Relaxed structures from a DFT study of C on Ga's site at the Ga core of the 90° Shockley partial in GaAs (F-43m)

They can include metastable forms and reference structures, such as a clean host or a free molecule. Learned potentials proposed many of the starting structures, and made any amorphous part.

The defect in the dipole's cell (As288CGa287, charge +1), relaxed in r2SCAN:
576
Lattice="19.6274 -19.6999 0.0151 21.968 19.6999 -0.0305 0 0 16.0337" pbc="T T T"
As 15.679 -13.526 0.01
Ga 18.001 -12.707 0.011
As 10.983 -10.25 0.023
As 17.969 -10.247 0.01
Ga 20.289 -9.432 0.007
As 20.325 -6.974 0.011
As 27.203 -6.995 0
Ga 22.643 -6.153 0.005
Ga 29.507 -6.206 0.019
Ga 8.623 -6.09 0.019
Ga 15.708 -6.138 0.003
As 15.832 -3.682 0.002
As 22.764 -3.692 0.005
As 29.564 -3.747 0.013
As 8.535 -3.611 0.013
Ga 3.82 -2.861 0.01
Ga 18.193 -2.869 0.006
Ga 25.084 -2.866 -0.005
As 3.505 -0.403 0.04
As 18.529 -0.424 0.01
Ga 1.141 0.419 0.002
Ga 7.911 0.448 0.016
As 35.447 2.828 0.002
As 21.14 2.871 -0.001
As 14.36 2.974 -0.003
Ga 16.643 3.748 -0.004
Ga 23.473 3.709 -0.005
Ga 37.759 3.715 -0.014
As 30.602 6.106 0.031
As 16.705 6.179 0.005
As 23.585 6.166 -0.002
Ga 19.002 6.989 -0.004
Ga 25.916 6.982 0.002
Ga 32.939 6.959 0
As 19.022 9.434 0.002
As 25.956 9.447 -0.002
Ga 14.426 10.19 0.023
Ga 21.321 10.265 -0.007
Ga 28.283 10.275 0.01
As 21.285 12.721 -0.011
As 28.268 12.748 -0.006
Ga 16.688 13.457 -0.011
Ga 23.589 13.547 -0.014
As 23.482 16.004 -0.024
Ga 18.853 16.797 -0.022
Ga 30.586 3.62 0.085
As 14.404 12.631 0.066
Ga 31.875 -3.019 0.216
Ga 13.937 0.589 0.274
As 32.433 -0.628 0.726
Ga 11.65 0.621 1.166
As 34.73 -0.619 1.741
As 12.226 -3.522 1.814
Ga 12.173 -6.02 1.93
Ga 24.32 0.425 1.938
As 10.964 2.91 1.862
Ga 8.711 6.974 1.917
As 16.985 -16.812 2.008
Ga 19.29 -15.983 2.012
As 19.17 -13.53 2.012
As 26.041 -13.501 1.987
Ga 14.472 -12.738 2.018
Ga 21.474 -12.712 2.009
As 14.466 -10.254 2.013
As 21.439 -10.258 2.009
As 28.313 -10.287 1.972
Ga 30.616 -9.522 1.996
Ga 9.819 -9.384 2.028
Ga 16.802 -9.428 2.017
Ga 23.74 -9.432 2.007
As 30.608 -7.093 2.005
As 16.84 -6.959 2.025
As 23.769 -6.981 2.008
As 9.834 -6.887 2.018
Ga 19.178 -6.15 2.017
Ga 26.075 -6.177 2.001
As 5.039 -3.662 2.02
As 19.303 -3.69 2.025
As 26.166 -3.72 2
Ga 35.109 -3.04 2.007
Ga 21.641 -2.859 2.007
Ga 28.47 -2.935 2.014
Ga 14.676 -2.812 1.983
As 28.788 -0.477 1.95
As 21.962 -0.41 1.994
Ga 4.69 0.427 2.043
Ga 17.497 0.412 2.042
Ga 39.289 0.434 1.962
As 4.229 2.868 1.996
As 17.71 2.867 2.004
As 24.632 2.872 1.99
Ga 34.157 3.576 2.008
Ga 20.016 3.699 2.004
Ga 27.007 3.67 1.999
Ga 6.468 3.767 1.979
Ga 13.203 3.812 1.963
As 27.088 6.141 2.001
As 34.102 6.078 1.996
As 13.267 6.228 1.995
As 20.125 6.153 2.002
Ga 29.436 6.947 2.04
Ga 15.572 6.979 2.01
Ga 22.435 6.989 2.001
As 15.581 9.414 2.024
As 22.474 9.447 1.999
As 29.465 9.437 2.014
Ga 17.871 10.238 2.007
Ga 24.79 10.275 2
As 17.835 12.685 2.006
As 24.768 12.737 1.993
Ga 20.12 13.524 1.995
Ga 27.087 13.576 1.999
As 20.012 15.978 1.982
Ga 22.292 16.818 1.977
As 21.984 19.277 1.968
Ga 32.893 -6.311 2.113
Ga 7.361 -2.787 2.066
As 15.21 -0.409 2.089
As 31.708 2.772 2.138
As 32.858 -3.878 2.239
As 7.099 -0.33 2.179
Ga 31.033 0.396 2.454
As 11.703 -0.352 3.555
Ga 11.179 -2.74 3.896
As 38.096 -0.426 3.911
Ga 27.64 0.403 3.906
Ga 35.706 0.417 3.877
Ga 9.851 3.797 3.898
As 9.848 6.225 3.926
As 20.439 -16.825 4.015
Ga 22.725 -15.994 4.02
As 15.676 -13.533 4.019
As 22.619 -13.545 4.011
Ga 18.001 -12.713 4.016
Ga 24.907 -12.718 4.009
As 10.981 -10.253 4.027
As 17.97 -10.254 4.018
As 24.866 -10.275 4.007
Ga 27.166 -9.492 3.983
Ga 13.3 -9.369 4.003
Ga 20.291 -9.438 4.015
As 27.163 -7.057 3.999
As 20.325 -6.98 4.017
As 13.316 -6.874 3.978
Ga 29.47 -6.341 4.008
Ga 22.64 -6.156 4.012
Ga 15.677 -6.102 4.026
Ga 8.671 -6.003 4.029
As 29.463 -3.925 3.999
As 36.243 -3.768 4.03
As 22.756 -3.699 4.01
As 15.769 -3.637 4.038
As 8.7 -3.497 4.031
Ga 3.796 -2.877 4.015
Ga 25.073 -2.88 4.003
Ga 18.152 -2.847 4.024
As 3.472 -0.421 3.997
As 25.338 -0.425 3.98
Ga 1.147 0.422 3.983
Ga 14.003 0.396 4.042
Ga 20.856 0.42 4.033
As 28.146 2.828 4.026
As 14.275 2.865 3.95
As 21.144 2.87 4.007
As 35.421 2.86 3.995
As 7.57 2.994 3.987
Ga 16.572 3.682 4
Ga 23.479 3.702 3.998
Ga 37.759 3.706 3.978
As 16.679 6.136 4.011
As 23.592 6.164 4.001
Ga 12.138 7.01 3.998
Ga 18.979 6.96 4.005
Ga 25.923 6.988 4.002
Ga 32.94 6.951 4.008
As 12.132 9.436 4.006
As 19.012 9.412 4.006
As 25.969 9.458 4
Ga 14.441 10.19 4.037
Ga 21.31 10.251 4.004
Ga 28.3 10.301 4.009
As 21.277 12.707 3.998
As 28.307 12.786 3.998
Ga 16.693 13.48 4.018
Ga 23.578 13.534 3.994
As 23.465 15.989 3.983
Ga 18.859 16.819 3.979
As 18.501 -0.404 4.095
Ga 30.569 3.613 4.133
As 30.596 6.101 4.073
As 14.426 12.619 4.078
Ga 31.671 -3.048 4.242
Ga 8.068 0.611 4.305
As 31.154 -0.642 4.771
Ga 10.312 0.611 5.312
As 28.85 -0.628 5.763
As 34.783 -0.48 5.923
Ga 39.271 0.423 5.927
As 10.943 2.929 5.877
Ga 8.705 7.005 5.946
As 16.965 -16.822 6.016
Ga 19.277 -15.995 6.021
As 19.165 -13.54 6.022
As 26.045 -13.506 6.023
Ga 14.504 -12.683 6.022
Ga 21.473 -12.724 6.021
As 21.434 -10.269 6.02
As 28.311 -10.261 5.993
As 14.475 -10.207 6.013
Ga 23.738 -9.45 6.015
Ga 30.613 -9.486 6.025
Ga 9.815 -9.388 6.031
Ga 16.812 -9.413 6.019
As 30.607 -7.058 6.036
As 16.846 -6.953 6.019
As 23.759 -7 6.016
As 9.826 -6.896 6.031
Ga 26.066 -6.216 6.009
Ga 19.182 -6.146 6.019
Ga 12.167 -6.036 6.007
As 26.13 -3.767 6.011
As 5.003 -3.702 6.013
As 19.304 -3.691 6.019
As 12.215 -3.549 5.999
Ga 28.428 -3.034 5.986
Ga 21.643 -2.863 6.015
Ga 35.084 -2.945 6.016
Ga 7.308 -2.819 6.014
As 21.963 -0.416 6.033
Ga 24.29 0.436 6.005
As 4.232 2.873 6.007
As 17.677 2.861 6.014
As 24.612 2.88 6.011
Ga 13.23 3.716 5.963
Ga 20 3.685 6.008
Ga 26.971 3.698 6.003
Ga 34.237 3.695 6.037
Ga 6.491 3.757 6.014
As 20.118 6.143 6.009
As 13.26 6.161 5.988
As 27.074 6.159 6.014
As 34.154 6.16 6.011
Ga 15.557 6.959 6.016
Ga 22.43 6.974 6.005
Ga 29.418 6.974 6.049
As 15.578 9.399 6.038
As 22.468 9.433 6.006
As 29.455 9.452 6.022
Ga 17.872 10.221 6.011
Ga 24.783 10.256 6.004
As 17.845 12.667 6.009
As 24.753 12.715 5.998
Ga 20.123 13.531 6.001
Ga 27.067 13.545 5.996
As 20.015 15.99 5.987
Ga 22.299 16.828 5.988
As 22.006 19.29 5.965
Ga 32.903 -6.293 6.091
Ga 14.621 -2.773 6.061
As 6.749 -0.412 6.1
Ga 4.475 0.411 6.05
Ga 17.273 0.421 6.083
As 32.872 -3.859 6.172
As 14.858 -0.322 6.22
As 31.911 2.826 6.151
Ga 32.555 0.442 6.457
As 10.214 -0.359 7.644
Ga 10.813 -2.744 7.911
As 25.502 -0.425 7.939
Ga 27.896 0.416 7.897
Ga 35.937 0.392 7.878
Ga 9.853 3.79 7.874
As 9.839 6.215 7.945
As 20.44 -16.825 8.028
Ga 22.731 -15.999 8.025
As 15.679 -13.524 8.024
As 22.629 -13.543 8.026
Ga 18.002 -12.705 8.026
Ga 24.914 -12.695 8.025
As 10.98 -10.243 8.039
As 17.969 -10.245 8.024
As 24.884 -10.249 8.022
Ga 27.188 -9.451 8.006
Ga 13.304 -9.382 8.027
Ga 20.29 -9.432 8.022
As 20.325 -6.974 8.023
As 27.206 -7.002 8.018
As 13.334 -6.894 8.014
Ga 22.643 -6.153 8.02
Ga 29.509 -6.21 8.036
Ga 8.596 -6.105 8.035
Ga 15.693 -6.124 8.026
As 29.566 -3.751 8.03
As 36.233 -3.795 8.004
As 15.807 -3.667 8.025
As 22.764 -3.694 8.018
As 8.511 -3.647 8.037
Ga 3.82 -2.861 8.031
Ga 18.171 -2.863 8.028
Ga 25.085 -2.869 8.009
As 18.472 -0.416 8.044
As 38.235 -0.435 7.96
Ga 1.136 0.419 8.047
Ga 20.813 0.421 8.015
As 35.447 2.828 8.019
As 7.631 2.861 7.981
As 21.128 2.867 8.016
As 28.184 2.856 7.982
As 14.333 2.981 8.01
Ga 16.624 3.737 8.021
Ga 23.464 3.705 8.012
Ga 37.758 3.717 8.002
As 30.602 6.108 8.047
As 16.704 6.175 8.022
As 23.577 6.161 8.016
Ga 12.139 6.983 7.984
Ga 18.999 6.985 8.015
Ga 25.909 6.976 8.019
Ga 32.939 6.965 8.017
As 12.136 9.411 8
As 19.023 9.433 8.019
As 25.947 9.438 8.015
Ga 14.433 10.205 8.041
Ga 21.321 10.263 8.01
Ga 28.273 10.264 8.028
As 21.285 12.72 8.007
As 28.251 12.73 8.01
Ga 16.692 13.463 8.007
Ga 23.588 13.546 8.004
As 23.483 16.003 7.994
Ga 18.856 16.799 7.994
As 3.493 -0.407 8.115
Ga 7.917 0.378 8.082
Ga 30.587 3.621 8.101
As 14.408 12.643 8.084
Ga 31.876 -3.02 8.232
Ga 13.834 0.609 8.361
As 32.435 -0.628 8.74
Ga 11.56 0.666 9.414
As 34.73 -0.618 9.756
As 12.198 -3.459 9.924
Ga 24.32 0.424 9.948
As 10.953 3 9.876
As 16.984 -16.812 10.025
Ga 19.288 -15.981 10.028
As 19.17 -13.53 10.027
As 26.057 -13.536 10.017
Ga 14.471 -12.737 10.03
Ga 21.475 -12.711 10.021
As 14.466 -10.252 10.024
As 21.44 -10.258 10.022
As 28.312 -10.278 10.009
Ga 30.619 -9.52 10.02
Ga 9.82 -9.382 10.047
Ga 16.802 -9.428 10.03
Ga 23.742 -9.433 10.021
As 30.609 -7.092 10.027
As 16.84 -6.96 10.035
As 23.771 -6.982 10.022
As 9.829 -6.885 10.035
Ga 19.179 -6.152 10.029
Ga 26.077 -6.18 10.017
Ga 12.159 -5.981 9.994
As 5.043 -3.655 10.04
As 19.305 -3.692 10.033
As 26.168 -3.722 10.015
Ga 35.109 -3.039 10.024
Ga 21.643 -2.86 10.019
Ga 28.472 -2.937 10.029
Ga 14.663 -2.806 10.019
As 28.791 -0.478 9.964
As 21.961 -0.411 10.001
Ga 39.278 0.434 9.984
As 4.248 2.862 10.018
As 17.701 2.861 10.026
As 24.633 2.871 10.004
Ga 34.156 3.576 10.024
Ga 6.507 3.716 9.964
Ga 20.01 3.695 10.024
Ga 27.007 3.67 10.014
Ga 13.209 3.845 9.975
As 27.088 6.14 10.017
As 34.101 6.079 10.011
As 20.121 6.15 10.022
As 13.272 6.254 10.014
Ga 8.709 6.988 9.962
Ga 15.579 6.989 10.023
Ga 22.432 6.987 10.02
As 15.584 9.421 10.042
As 22.472 9.446 10.018
As 29.465 9.437 10.031
Ga 17.874 10.241 10.024
Ga 24.788 10.275 10.017
As 17.836 12.688 10.023
As 24.769 12.738 10.011
Ga 20.121 13.524 10.012
Ga 27.088 13.579 10.016
As 20.01 15.978 9.999
Ga 22.29 16.817 9.995
As 21.967 19.273 9.997
Ga 32.893 -6.309 10.133
Ga 7.36 -2.758 10.079
Ga 4.731 0.425 10.108
Ga 17.438 0.408 10.093
Ga 29.436 6.947 10.057
As 15.119 -0.398 10.168
As 31.708 2.773 10.154
As 32.858 -3.876 10.257
As 7.173 -0.299 10.306
Ga 31.036 0.396 10.469
As 38.083 -0.429 11.928
Ga 27.644 0.403 11.919
Ga 35.697 0.416 11.895
Ga 9.862 3.8 11.906
As 20.443 -16.821 12.029
Ga 22.731 -15.986 12.025
As 15.675 -13.537 12.03
As 22.616 -13.539 12.026
Ga 17.999 -12.714 12.029
Ga 24.906 -12.719 12.016
As 10.982 -10.256 12.044
As 17.971 -10.256 12.029
As 24.866 -10.276 12.021
Ga 27.162 -9.485 12.011
Ga 13.304 -9.382 12.018
Ga 20.291 -9.439 12.027
As 27.161 -7.051 12.022
As 20.329 -6.982 12.028
As 13.328 -6.888 11.997
Ga 29.47 -6.34 12.028
Ga 22.642 -6.155 12.024
Ga 15.689 -6.113 12.042
Ga 8.671 -6.024 12.048
As 29.462 -3.924 12.018
As 36.241 -3.771 12.048
As 22.76 -3.699 12.021
As 15.788 -3.65 12.046
Ga 3.793 -2.878 12.029
Ga 18.169 -2.856 12.038
Ga 25.075 -2.879 12.015
Ga 11.087 -2.669 11.999
As 3.46 -0.424 12.016
As 25.343 -0.424 11.989
As 11.482 -0.176 11.961
Ga 1.137 0.426 12.002
Ga 20.871 0.42 12.041
As 28.147 2.828 12.041
As 14.278 2.877 11.958
As 21.151 2.87 12.021
As 35.418 2.859 12.011
As 7.605 2.976 12.025
Ga 16.582 3.686 12.022
Ga 23.485 3.702 12.012
Ga 37.755 3.704 11.992
As 16.674 6.135 12.028
As 9.859 6.221 11.973
As 23.594 6.164 12.017
Ga 32.94 6.948 12.025
Ga 12.146 7.007 12.027
Ga 18.978 6.96 12.025
Ga 25.925 6.988 12.018
As 12.132 9.432 12.031
As 19.01 9.411 12.024
As 25.969 9.458 12.017
Ga 21.309 10.25 12.023
Ga 28.3 10.298 12.026
As 21.276 12.706 12.016
As 28.304 12.783 12.016
Ga 16.691 13.477 12.036
Ga 23.578 13.534 12.012
As 23.463 15.988 12.001
Ga 18.855 16.817 11.996
As 8.671 -3.52 12.053
As 18.521 -0.413 12.1
Ga 13.929 0.437 12.148
Ga 30.569 3.612 12.149
As 30.596 6.1 12.089
Ga 14.44 10.186 12.056
As 14.425 12.616 12.097
Ga 31.67 -3.047 12.26
Ga 8.317 0.684 12.514
As 31.153 -0.642 12.788
C 10.303 0.712 13.421
As 28.849 -0.625 13.779
As 10.855 2.667 13.827
As 34.78 -0.482 13.942
Ga 39.259 0.423 13.942
As 16.963 -16.821 14.03
Ga 19.275 -15.993 14.032
As 19.16 -13.538 14.037
As 26.041 -13.491 14.034
Ga 14.508 -12.696 14.035
Ga 21.467 -12.72 14.034
As 21.431 -10.265 14.035
As 28.311 -10.264 14.017
As 14.484 -10.226 14.022
Ga 30.612 -9.488 14.047
Ga 16.818 -9.423 14.034
Ga 23.732 -9.445 14.026
As 16.858 -6.964 14.031
As 23.756 -6.995 14.031
As 9.834 -6.902 14.048
Ga 19.192 -6.153 14.033
Ga 26.061 -6.208 14.027
Ga 12.181 -6.066 14.021
As 26.128 -3.761 14.029
As 5.002 -3.697 14.03
As 19.319 -3.698 14.031
As 12.257 -3.576 13.977
Ga 28.427 -3.031 14.003
Ga 21.655 -2.865 14.029
Ga 35.082 -2.946 14.034
Ga 7.31 -2.834 14.03
As 21.983 -0.418 14.038
Ga 4.511 0.441 14.018
Ga 24.303 0.437 14.016
As 4.237 2.892 14.015
As 17.696 2.863 14.028
As 24.618 2.882 14.026
Ga 13.199 3.595 13.989
Ga 20.016 3.688 14.023
Ga 26.975 3.699 14.019
Ga 6.492 3.778 14.028
As 13.213 6.075 14.01
As 20.123 6.147 14.026
As 27.077 6.161 14.03
As 34.155 6.156 14.028
Ga 15.524 6.911 14.035
Ga 8.707 7.001 13.979
Ga 22.436 6.977 14.022
As 22.472 9.436 14.023
As 29.458 9.453 14.039
Ga 17.856 10.201 14.029
Ga 24.787 10.26 14.022
As 17.836 12.652 14.027
As 24.758 12.72 14.016
Ga 20.115 13.522 14.018
Ga 27.074 13.548 14.015
As 20.01 15.983 14.004
Ga 22.293 16.825 14.003
As 21.99 19.286 13.974
Ga 9.819 -9.395 14.051
As 30.606 -7.059 14.056
Ga 32.901 -6.295 14.109
Ga 14.664 -2.785 14.069
As 6.811 -0.412 14.083
Ga 17.335 0.42 14.091
Ga 34.236 3.692 14.054
Ga 29.42 6.974 14.066
As 15.558 9.364 14.055
As 32.87 -3.861 14.19
As 14.94 -0.337 14.221
As 31.909 2.824 14.168
Ga 32.552 0.441 14.476
As 10.19 -0.241 15.316
Ga 10.845 -2.723 15.806
Ga 27.896 0.417 15.916
Ga 35.935 0.391 15.897
Ga 9.849 3.68 15.899
As 9.848 6.136 15.94
As 20.436 -16.824 16.037
Ga 22.724 -15.992 16.039
As 22.621 -13.537 16.038
Ga 24.9 -12.677 16.032
As 24.878 -10.235 16.032
Ga 13.315 -9.411 16.034
Ga 27.184 -9.442 16.021
As 13.358 -6.936 16.01
As 36.231 -3.8 16.02
As 25.501 -0.423 15.959
As 38.233 -0.437 15.978
Ga 20.852 0.422 16.023
As 7.581 2.898 16.019
As 28.183 2.856 16.001
Ga 12.13 6.955 16.003
As 12.13 9.388 16.015
